Relaxed structures: P63/mmc AuSn(0001) on C2/m CuAl(001)

6 cells of AuSn(0001) on 4 of CuAl(001), with [1-210] along [1-30]; the film is strained by +4.2% and −4.7% in the plane and +0.7% along its normal. The learned potential PET-MAD placed the film on the substrate, for up to three pairs of terminations. DFT then relaxed up to 6 Å on each side of the interface, with the rest of the substrate held and the rest of the film rigid, and the same atoms of each slab alone.

The interface (60 Al, 30 Au, 60 Cu and 30 Sn atoms), relaxed in r2SCAN+rVV10:
180
Lattice="6.0933 5.966 0 -10.1554 5.966 0 0 0 43.2" pbc="T T F"
Cu -0.007 0.29 7.13
Al -2.038 1.685 7.124
Cu -6.1 6.256 7.13
Cu -2.038 6.256 7.13
Cu 2.024 6.256 7.13
Al -8.131 7.652 7.124
Al -4.069 7.651 7.124
Al -0.007 7.651 7.124
Al -8.13 4.882 7.269
Al -4.068 4.882 7.269
Al -0.006 4.882 7.269
Al 4.056 4.882 7.269
Cu -4.067 2.494 8.274
Cu -0.005 2.494 8.274
Cu -6.098 4.038 8.321
Cu -2.036 4.038 8.321
Cu 2.026 4.038 8.321
Cu -6.098 8.46 8.274
Cu -2.036 8.46 8.274
Cu -4.067 10.004 8.321
Al 0 0.186 9.617
Al -6.094 6.152 9.617
Al -2.031 6.152 9.617
Al 2.031 6.152 9.617
Al -2.032 2.207 9.862
Al 2.03 2.207 9.862
Al -4.064 8.173 9.862
Al -0.001 8.173 9.862
Al -4.066 4.18 10.107
Al -0.004 4.18 10.107
Al 4.058 4.18 10.107
Al -2.035 10.146 10.107
Cu -8.126 6.29 11.322
Cu -4.064 6.29 11.322
Cu -0.002 6.29 11.322
Cu 4.061 6.29 11.322
Cu -0.001 1.933 11.356
Cu -6.095 7.899 11.356
Cu -2.033 7.899 11.356
Cu 2.03 7.899 11.356
Cu -4.062 4.128 12.637
Cu 0 4.128 12.637
Cu 4.062 4.128 12.637
Al -6.093 5.571 12.611
Al -2.031 5.571 12.611
Al 2.031 5.571 12.611
Cu -2.031 10.094 12.637
Al -4.062 11.537 12.611
Al -2.031 2.684 12.663
Al 2.031 2.684 12.663
Al -4.062 8.65 12.663
Al 0 8.65 12.663
Cu -8.124 6.315 13.915
Cu -4.062 6.315 13.915
Cu 0 6.315 13.915
Cu 4.062 6.315 13.915
Cu 0 1.987 13.983
Cu -6.093 7.953 13.983
Cu -2.031 7.953 13.983
Cu 2.031 7.953 13.983
Al -4.062 4.069 15.227
Al 0 4.069 15.227
Al 4.062 4.069 15.227
Al -2.031 10.035 15.227
Al 0 0.113 15.442
Al -6.093 6.079 15.442
Al -2.031 6.079 15.442
Al 2.031 6.079 15.442
Al -2.031 2.123 15.658
Al 2.031 2.122 15.658
Al -4.062 8.088 15.658
Al 0 8.088 15.658
Cu -6.093 4.204 16.902
Cu -2.031 4.204 16.902
Cu 2.031 4.204 16.902
Cu -4.062 10.17 16.902
Cu -8.124 5.842 16.969
Cu -4.062 5.842 16.969
Cu 0 5.842 16.969
Cu 4.062 5.842 16.969
Al -0.014 3.517 18.242
Cu -4.067 8.023 18.212
Al -6.101 9.468 18.223
Al -2.023 9.479 18.227
Al 0.007 0.615 18.28
Cu -2.029 2.065 18.284
Cu 2.025 2.053 18.264
Al -4.063 3.518 18.261
Al -6.096 6.569 18.279
Al -2.036 6.582 18.287
Al 2.029 6.586 18.269
Cu 0.003 8.034 18.252
Cu 2.02 4.208 19.538
Cu -0.019 5.85 19.529
Cu 4.072 5.851 19.519
Cu -4.058 10.218 19.532
Cu -6.076 4.245 19.59
Cu -2.05 4.23 19.606
Cu -4.078 5.85 19.569
Cu -8.113 5.858 19.581
Al -4.125 8.02 20.693
Al 0.04 7.963 20.814
Al -2.036 1.98 20.893
Al 1.969 1.988 20.923
Al 0.024 4.01 21.12
Al 4.032 4.018 21.079
Al -2.034 9.914 21.096
Al -4.038 4.083 21.248
Al 2.057 6.022 21.153
Al -10.057 5.934 21.328
Al -6.213 6 21.349
Al -2.047 6.071 21.252
Cu -0.078 2.039 22.514
Cu 2.035 7.978 22.514
Cu -6.1 3.71 22.571
Cu -1.874 3.803 22.57
Cu 2.025 3.912 22.607
Cu -6.281 8.134 22.564
Cu -4.152 9.649 22.559
Cu -1.878 8.085 22.663
Au 4.066 5.888 22.912
Au 0.073 6.043 22.874
Au -4.09 6.783 22.875
Au -8.173 5.033 23.452
Au -3.962 4.22 23.941
Au -8.297 7.766 24.237
Sn -6.022 6.158 24.834
Sn -0.923 1.439 25.003
Sn -1.609 5.195 24.953
Sn 0.748 7.964 24.956
Sn 2.458 4.408 25.131
Sn -3.565 9.111 25.073
Au -9.105 5.712 26.19
Au -1.638 7.591 26.298
Au -5.955 8.525 26.32
Au 0.037 3.623 26.41
Au 2.839 6.784 26.36
Au -4.698 4.447 26.54
Sn 4.846 5.028 27.703
Sn -1.093 9.989 27.7
Sn 1.863 2.002 27.842
Sn -2.53 3.074 27.799
Sn 0.472 6.062 27.82
Sn -3.941 7.013 27.804
Au -0.097 3.642 29.222
Au -4.497 4.637 29.222
Au -8.898 5.631 29.222
Au 2.95 6.625 29.222
Au -1.451 7.62 29.222
Au -5.851 8.614 29.222
Sn -0.695 1.243 30.627
Sn 2.352 4.226 30.627
Sn -2.049 5.22 30.627
Sn -6.45 6.215 30.627
Sn 0.997 8.203 30.627
Sn -3.403 9.198 30.627
Au -0.095 3.647 32.035
Au -4.496 4.642 32.035
Au -8.896 5.636 32.035
Au 2.952 6.63 32.035
Au -1.449 7.625 32.035
Au -5.849 8.619 32.035
Sn 1.859 2.056 33.473
Sn -2.542 3.051 33.473
Sn 4.905 5.039 33.473
Sn 0.505 6.034 33.473
Sn -3.896 7.028 33.473
Sn -0.85 10.011 33.473
Au -0.106 3.606 34.925
Au -4.507 4.601 34.925
Au -8.908 5.595 34.925
Au 2.94 6.589 34.925
Au -1.46 7.584 34.925
Au -5.861 8.578 34.925
Sn -0.71 1.194 36.138
Sn 2.336 4.177 36.138
Sn -2.065 5.171 36.138
Sn -6.465 6.166 36.138
Sn 0.982 8.155 36.138
Sn -3.418 9.149 36.138

The strained slab of P63/mmc AuSn(0001) alone (30 Au and 30 Sn atoms), relaxed in r2SCAN+rVV10:
60
Lattice="6.0933 5.966 0 -10.1554 5.966 0 0 0 26.88" pbc="T T F"
Sn -3.97 6.668 7.88
Sn -1.071 9.872 7.931
Sn -5.5 10.472 7.892
Sn 1.501 1.75 7.971
Sn -2.633 2.6 7.962
Sn 0.315 5.848 7.974
Au -6.476 6.351 8.797
Au 0.909 8.323 8.839
Au 2.181 4.173 8.923
Au -2.08 5.058 8.911
Au -3.422 9.079 8.936
Au -0.823 0.904 9.035
Au -0.216 3.416 10.19
Au -4.598 4.729 10.155
Au -8.796 5.525 10.181
Au 2.715 6.622 10.176
Au -1.46 7.487 10.162
Au -5.912 8.678 10.203
Sn 1.832 2.012 11.524
Sn -2.648 3.031 11.511
Sn 4.885 5.1 11.48
Sn 0.416 5.924 11.531
Sn -3.929 7.052 11.517
Sn -0.858 9.924 11.526
Au -0.122 3.613 13.001
Au -4.523 4.607 13.001
Au -8.924 5.602 13.001
Au 2.924 6.596 13.001
Au -1.476 7.59 13.001
Au -5.877 8.585 13.001
Sn -0.721 1.214 14.406
Sn 2.326 4.197 14.406
Sn -2.075 5.191 14.406
Sn -6.476 6.185 14.406
Sn 0.972 8.174 14.406
Sn -3.429 9.168 14.406
Au -0.121 3.618 15.814
Au -4.521 4.612 15.814
Au -8.922 5.607 15.814
Au 2.926 6.601 15.814
Au -1.475 7.595 15.814
Au -5.875 8.59 15.814
Sn 1.833 2.027 17.252
Sn -2.568 3.021 17.252
Sn 4.879 5.01 17.252
Sn 0.479 6.004 17.252
Sn -3.922 6.999 17.252
Sn -0.875 9.982 17.252
Au -0.132 3.577 18.703
Au -4.533 4.572 18.703
Au -8.934 5.566 18.703
Au 2.915 6.56 18.703
Au -1.486 7.555 18.703
Au -5.887 8.549 18.703
Sn -0.736 1.165 19.917
Sn 2.31 4.148 19.917
Sn -2.09 5.142 19.917
Sn -6.491 6.136 19.917
Sn 0.956 8.125 19.917
Sn -3.444 9.12 19.917

The interface (60 Al, 30 Au, 60 Cu and 30 Sn atoms), relaxed in r2SCAN+rVV10:
180
Lattice="6.0933 5.966 0 -10.1554 5.966 0 0 0 43.2" pbc="T T F"
Al -0.003 0.045 7.094
Al -2.037 2.29 7.103
Al 2.025 2.29 7.103
Al -6.096 6.011 7.094
Al -2.034 6.011 7.094
Al 2.028 6.011 7.094
Al -4.068 8.256 7.103
Al -0.006 8.256 7.103
Al -4.069 4.137 7.458
Al -0.007 4.137 7.458
Al 4.056 4.137 7.458
Al -2.038 10.103 7.458
Cu -0.003 1.963 8.694
Cu -8.126 6.32 8.658
Cu -4.064 6.32 8.658
Cu -0.002 6.32 8.658
Cu 4.061 6.32 8.658
Cu -6.096 7.929 8.694
Cu -2.034 7.929 8.694
Cu 2.028 7.929 8.694
Al -2.033 2.708 10.004
Al 2.029 2.708 10.004
Cu -4.066 4.15 10.035
Cu -0.004 4.15 10.035
Cu 4.058 4.15 10.035
Al -6.095 5.584 9.969
Al -2.033 5.584 9.969
Al 2.03 5.584 9.969
Al -4.065 8.674 10.004
Al -0.002 8.674 10.004
Cu -2.035 10.116 10.035
Al -4.064 11.55 9.969
Cu -0.002 1.979 11.318
Cu -8.126 6.332 11.294
Cu -4.064 6.332 11.294
Cu -0.002 6.332 11.294
Cu 4.06 6.332 11.294
Cu -6.095 7.945 11.318
Cu -2.033 7.945 11.318
Cu 2.029 7.945 11.318
Al -4.062 4.069 12.565
Al 0 4.069 12.565
Al 4.062 4.069 12.565
Al -2.031 10.035 12.565
Al 0 0.113 12.78
Al -6.093 6.079 12.78
Al -2.031 6.079 12.78
Al 2.031 6.079 12.78
Al -2.031 2.123 12.996
Al 2.031 2.122 12.996
Al -4.062 8.088 12.996
Al 0 8.088 12.996
Cu -6.093 4.204 14.24
Cu -2.031 4.204 14.24
Cu 2.031 4.204 14.24
Cu -4.062 10.17 14.24
Cu -8.124 5.842 14.307
Cu -4.062 5.842 14.307
Cu 0 5.842 14.307
Cu 4.062 5.842 14.307
Al 0 0.62 15.611
Cu -2.031 2.064 15.585
Cu 2.031 2.064 15.585
Al -4.062 3.508 15.56
Al 0 3.508 15.56
Al -6.093 6.586 15.611
Al -2.031 6.586 15.611
Al 2.031 6.586 15.611
Cu -4.062 8.03 15.585
Cu 0 8.03 15.585
Al -6.093 9.474 15.56
Al -2.031 9.474 15.56
Cu -6.093 4.252 16.863
Cu -2.031 4.252 16.863
Cu 2.031 4.252 16.863
Cu -8.124 5.889 16.931
Cu -4.062 5.889 16.931
Cu 0 5.889 16.931
Cu 4.062 5.889 16.931
Cu -4.062 10.218 16.863
Al 0.01 7.981 18.147
Al -2.026 2.015 18.167
Al 2.018 2.008 18.187
Al -4.086 7.955 18.181
Al -4.045 4.044 18.41
Al 0.002 4.042 18.434
Al 4.053 4.017 18.412
Al -2.035 9.978 18.384
Al -0.004 0.038 18.612
Al -6.125 6.016 18.613
Al -2.022 6.026 18.585
Al 2.046 6.019 18.628
Cu 0.005 2.113 19.845
Cu -2.096 8.087 19.838
Cu 2.05 8.11 19.835
Cu -6.072 3.789 19.906
Cu -2.012 3.786 19.93
Cu 2.023 3.799 19.942
Cu -6.072 8.088 19.883
Cu -4.076 9.716 19.909
Al 0.003 7.429 20.945
Al -2.035 1.456 21.07
Cu -2.004 5.924 21.133
Al -8.113 7.503 21.116
Al -2.034 10.382 21.144
Cu -6.132 5.943 21.18
Cu 2.052 5.919 21.226
Cu -4.066 11.848 21.175
Al 4.076 4.345 21.285
Al -4.072 4.51 21.267
Al -4.092 7.387 21.301
Al 0.015 4.404 21.377
Cu -0.026 1.991 22.427
Cu -1.961 8.117 22.354
Cu 2.04 8.117 22.408
Cu -2.031 3.635 22.485
Cu -6.202 3.72 22.529
Cu 2.093 3.694 22.566
Cu -4.016 9.753 22.569
Cu -6.153 8.075 22.666
Au -8.172 6.045 23.187
Au 0.131 6.499 23.233
Au 4.087 6.076 23.276
Au -4.128 4.34 23.863
Au -3.896 7.587 23.978
Au -0.006 3.881 24.111
Sn -1.697 9.146 24.76
Sn 3.314 3.766 24.916
Sn -1.959 5.641 24.91
Sn -5.969 6.026 24.942
Sn 0.072 1.122 24.998
Sn 1.924 7.716 25.065
Au -8.261 5.398 26.338
Au 3.863 6.177 26.279
Au -5.066 8.232 26.432
Au 1.019 3.286 26.507
Au -0.465 7.338 26.459
Au -3.65 4.112 26.559
Sn -1.59 2.642 27.779
Sn 1.457 5.702 27.835
Sn -3.011 6.698 27.82
Sn -4.408 10.634 27.774
Sn -6.112 3.758 27.877
Sn -7.403 7.633 27.948
Au 0.801 3.302 29.268
Au -3.599 4.296 29.268
Au -8 5.29 29.268
Au 3.848 6.285 29.268
Au -0.553 7.279 29.268
Au -4.954 8.273 29.268
Sn 0.203 0.902 30.673
Sn 3.249 3.885 30.673
Sn -1.152 4.879 30.673
Sn -5.552 5.874 30.673
Sn 1.895 7.862 30.673
Sn -2.506 8.857 30.673
Au 0.803 3.307 32.081
Au -3.598 4.301 32.081
Au -7.999 5.295 32.081
Au 3.85 6.29 32.081
Au -0.551 7.284 32.081
Au -4.952 8.278 32.081
Sn -1.644 2.71 33.519
Sn -6.045 3.704 33.519
Sn 1.402 5.693 33.519
Sn -2.998 6.687 33.519
Sn -7.399 7.682 33.519
Sn -4.352 10.664 33.519
Au 0.791 3.266 34.97
Au -3.609 4.26 34.97
Au -8.01 5.254 34.97
Au 3.838 6.249 34.97
Au -0.563 7.243 34.97
Au -4.963 8.237 34.97
Sn 0.187 0.853 36.184
Sn 3.234 3.836 36.184
Sn -1.167 4.831 36.184
Sn -5.567 5.825 36.184
Sn 1.88 7.814 36.184
Sn -2.521 8.808 36.184

The interface (60 Al, 30 Au, 60 Cu and 30 Sn atoms), relaxed in r2SCAN+rVV10:
180
Lattice="6.0933 5.966 0 -10.1554 5.966 0 0 0 43.2" pbc="T T F"
Cu -4.063 2.421 6.84
Cu -0.001 2.421 6.84
Cu -6.094 8.387 6.84
Cu -2.032 8.387 6.84
Cu -6.097 4.031 6.888
Cu -2.035 4.031 6.888
Cu 2.027 4.031 6.888
Cu -4.066 9.997 6.888
Al -0.003 0.181 7.967
Al -2.033 2.011 8.039
Al 2.029 2.011 8.039
Al -6.096 6.147 7.967
Al -2.034 6.147 7.967
Al 2.028 6.147 7.967
Al -4.064 7.977 8.039
Al -0.002 7.977 8.039
Al -4.068 4.26 8.376
Al -0.006 4.26 8.376
Al 4.056 4.26 8.376
Al -2.037 10.226 8.376
Cu -0.002 1.959 9.704
Cu -8.126 6.312 9.707
Cu -4.064 6.312 9.707
Cu -0.001 6.312 9.707
Cu 4.061 6.312 9.707
Cu -6.096 7.925 9.704
Cu -2.034 7.925 9.704
Cu 2.029 7.925 9.704
Al -6.094 5.558 10.927
Al -2.031 5.558 10.927
Al 2.031 5.558 10.927
Al -4.063 11.524 10.927
Al -2.032 2.704 10.98
Al 2.03 2.704 10.98
Cu -4.065 4.131 10.969
Cu -0.003 4.131 10.969
Cu 4.059 4.131 10.969
Al -4.063 8.67 10.98
Al -0.001 8.67 10.98
Cu -2.034 10.097 10.969
Cu -8.124 6.315 12.234
Cu -4.062 6.315 12.234
Cu 0 6.315 12.234
Cu 4.062 6.315 12.234
Cu 0 1.987 12.302
Cu -6.093 7.953 12.302
Cu -2.031 7.953 12.302
Cu 2.031 7.953 12.302
Al -4.062 4.069 13.546
Al 0 4.069 13.546
Al 4.062 4.069 13.546
Al -2.031 10.035 13.546
Al 0 0.113 13.761
Al -6.093 6.079 13.761
Al -2.031 6.079 13.761
Al 2.031 6.079 13.761
Al -2.031 2.123 13.977
Al 2.031 2.122 13.977
Al -4.062 8.088 13.977
Al 0 8.088 13.977
Cu -6.093 4.204 15.221
Cu -2.031 4.204 15.221
Cu 2.031 4.204 15.221
Cu -4.062 10.17 15.221
Cu -8.124 5.842 15.288
Cu -4.062 5.842 15.288
Cu 0 5.842 15.288
Cu 4.062 5.842 15.288
Al -4.062 3.508 16.54
Al 0 3.508 16.54
Al -6.093 9.474 16.54
Al -2.031 9.474 16.54
Al 0 0.62 16.592
Cu -2.031 2.064 16.566
Cu 2.031 2.064 16.566
Al -6.093 6.586 16.592
Al -2.031 6.586 16.592
Al 2.031 6.586 16.592
Cu -4.062 8.03 16.566
Cu 0 8.03 16.566
Cu -6.082 4.233 17.845
Cu 2.028 4.275 17.837
Cu -2.035 4.25 17.853
Cu -8.119 5.882 17.905
Cu -4.064 5.85 17.905
Cu -0.005 5.878 17.921
Cu 4.047 5.881 17.9
Cu -4.06 10.203 17.855
Al 2.019 2.031 19.138
Al -4.073 7.944 19.111
Al -2.05 1.999 19.185
Al 0.028 7.96 19.187
Al -4.073 4.016 19.446
Al 0.004 4.024 19.407
Al 4.044 4.043 19.406
Al -2.004 9.973 19.37
Al 0.007 0.079 19.507
Al -6.116 5.994 19.59
Al -2.046 5.998 19.615
Al 2.041 5.986 19.669
Cu -0.032 2.14 20.78
Cu -6.112 8.084 20.775
Cu -2.037 8.089 20.798
Cu -4.058 9.702 20.807
Cu 2.056 8.073 20.882
Cu -6.108 3.747 20.96
Cu 2.033 3.739 20.971
Cu -2.038 3.767 20.954
Cu 6.05 5.929 21.918
Cu -6.146 6.051 22.095
Al -0.013 7.253 22.085
Al -8.216 7.396 22.123
Al -4.135 7.412 22.078
Cu -2.069 5.944 22.166
Al -2.116 10.531 22.175
Al -1.906 1.621 22.347
Al 4.164 4.144 22.293
Al 0.018 4.388 22.331
Al -4.126 4.518 22.308
Cu 2.128 5.835 22.251
Au -2.153 8.267 23.462
Au 1.885 8.038 23.587
Au 2.046 3.394 23.753
Au -2.023 3.911 23.829
Au -6.223 4.26 23.866
Au 4.819 5.769 24.087
Sn -6.27 7.18 24.846
Sn -0.319 2.273 25.235
Sn -3.33 10.081 25.237
Sn 2.307 5.627 25.4
Sn -1.982 6.27 25.357
Sn -4.882 3.253 25.95
Au -7.123 5.053 26.517
Au -4.063 7.737 26.494
Au 2.054 2.901 26.556
Au -2.31 3.807 26.694
Au 4.873 6.003 26.776
Au 0.285 6.811 26.755
Sn -1.584 8.533 28.026
Sn -5.813 9.436 28.042
Sn -0.031 4.431 28.125
Sn -4.503 5.493 28.098
Sn -8.86 6.535 28.056
Sn 2.908 7.475 28.167
Au 1.851 2.909 29.509
Au -2.55 3.903 29.509
Au -6.95 4.897 29.509
Au 4.898 5.892 29.509
Au 0.497 6.886 29.509
Au -3.904 7.88 29.509
Sn -0.597 2.325 30.914
Sn -4.998 3.32 30.914
Sn 2.45 5.308 30.914
Sn -1.951 6.303 30.914
Sn -6.352 7.297 30.914
Sn -3.305 10.28 30.914
Au 1.849 2.904 32.323
Au -2.551 3.898 32.323
Au -6.952 4.892 32.323
Au 4.896 5.887 32.323
Au 0.495 6.881 32.323
Au -3.905 7.875 32.323
Sn -0.104 4.495 33.76
Sn -4.505 5.489 33.76
Sn -8.905 6.484 33.76
Sn 2.943 7.478 33.76
Sn -1.458 8.472 33.76
Sn -5.859 9.467 33.76
Au 1.861 2.945 35.212
Au -2.54 3.939 35.212
Au -6.941 4.933 35.212
Au 4.908 5.928 35.212
Au 0.507 6.922 35.212
Au -3.894 7.916 35.212
Sn -0.582 2.374 36.426
Sn -4.982 3.368 36.426
Sn 2.465 5.357 36.426
Sn -1.936 6.351 36.426
Sn -6.336 7.346 36.426
Sn -3.29 10.329 36.426
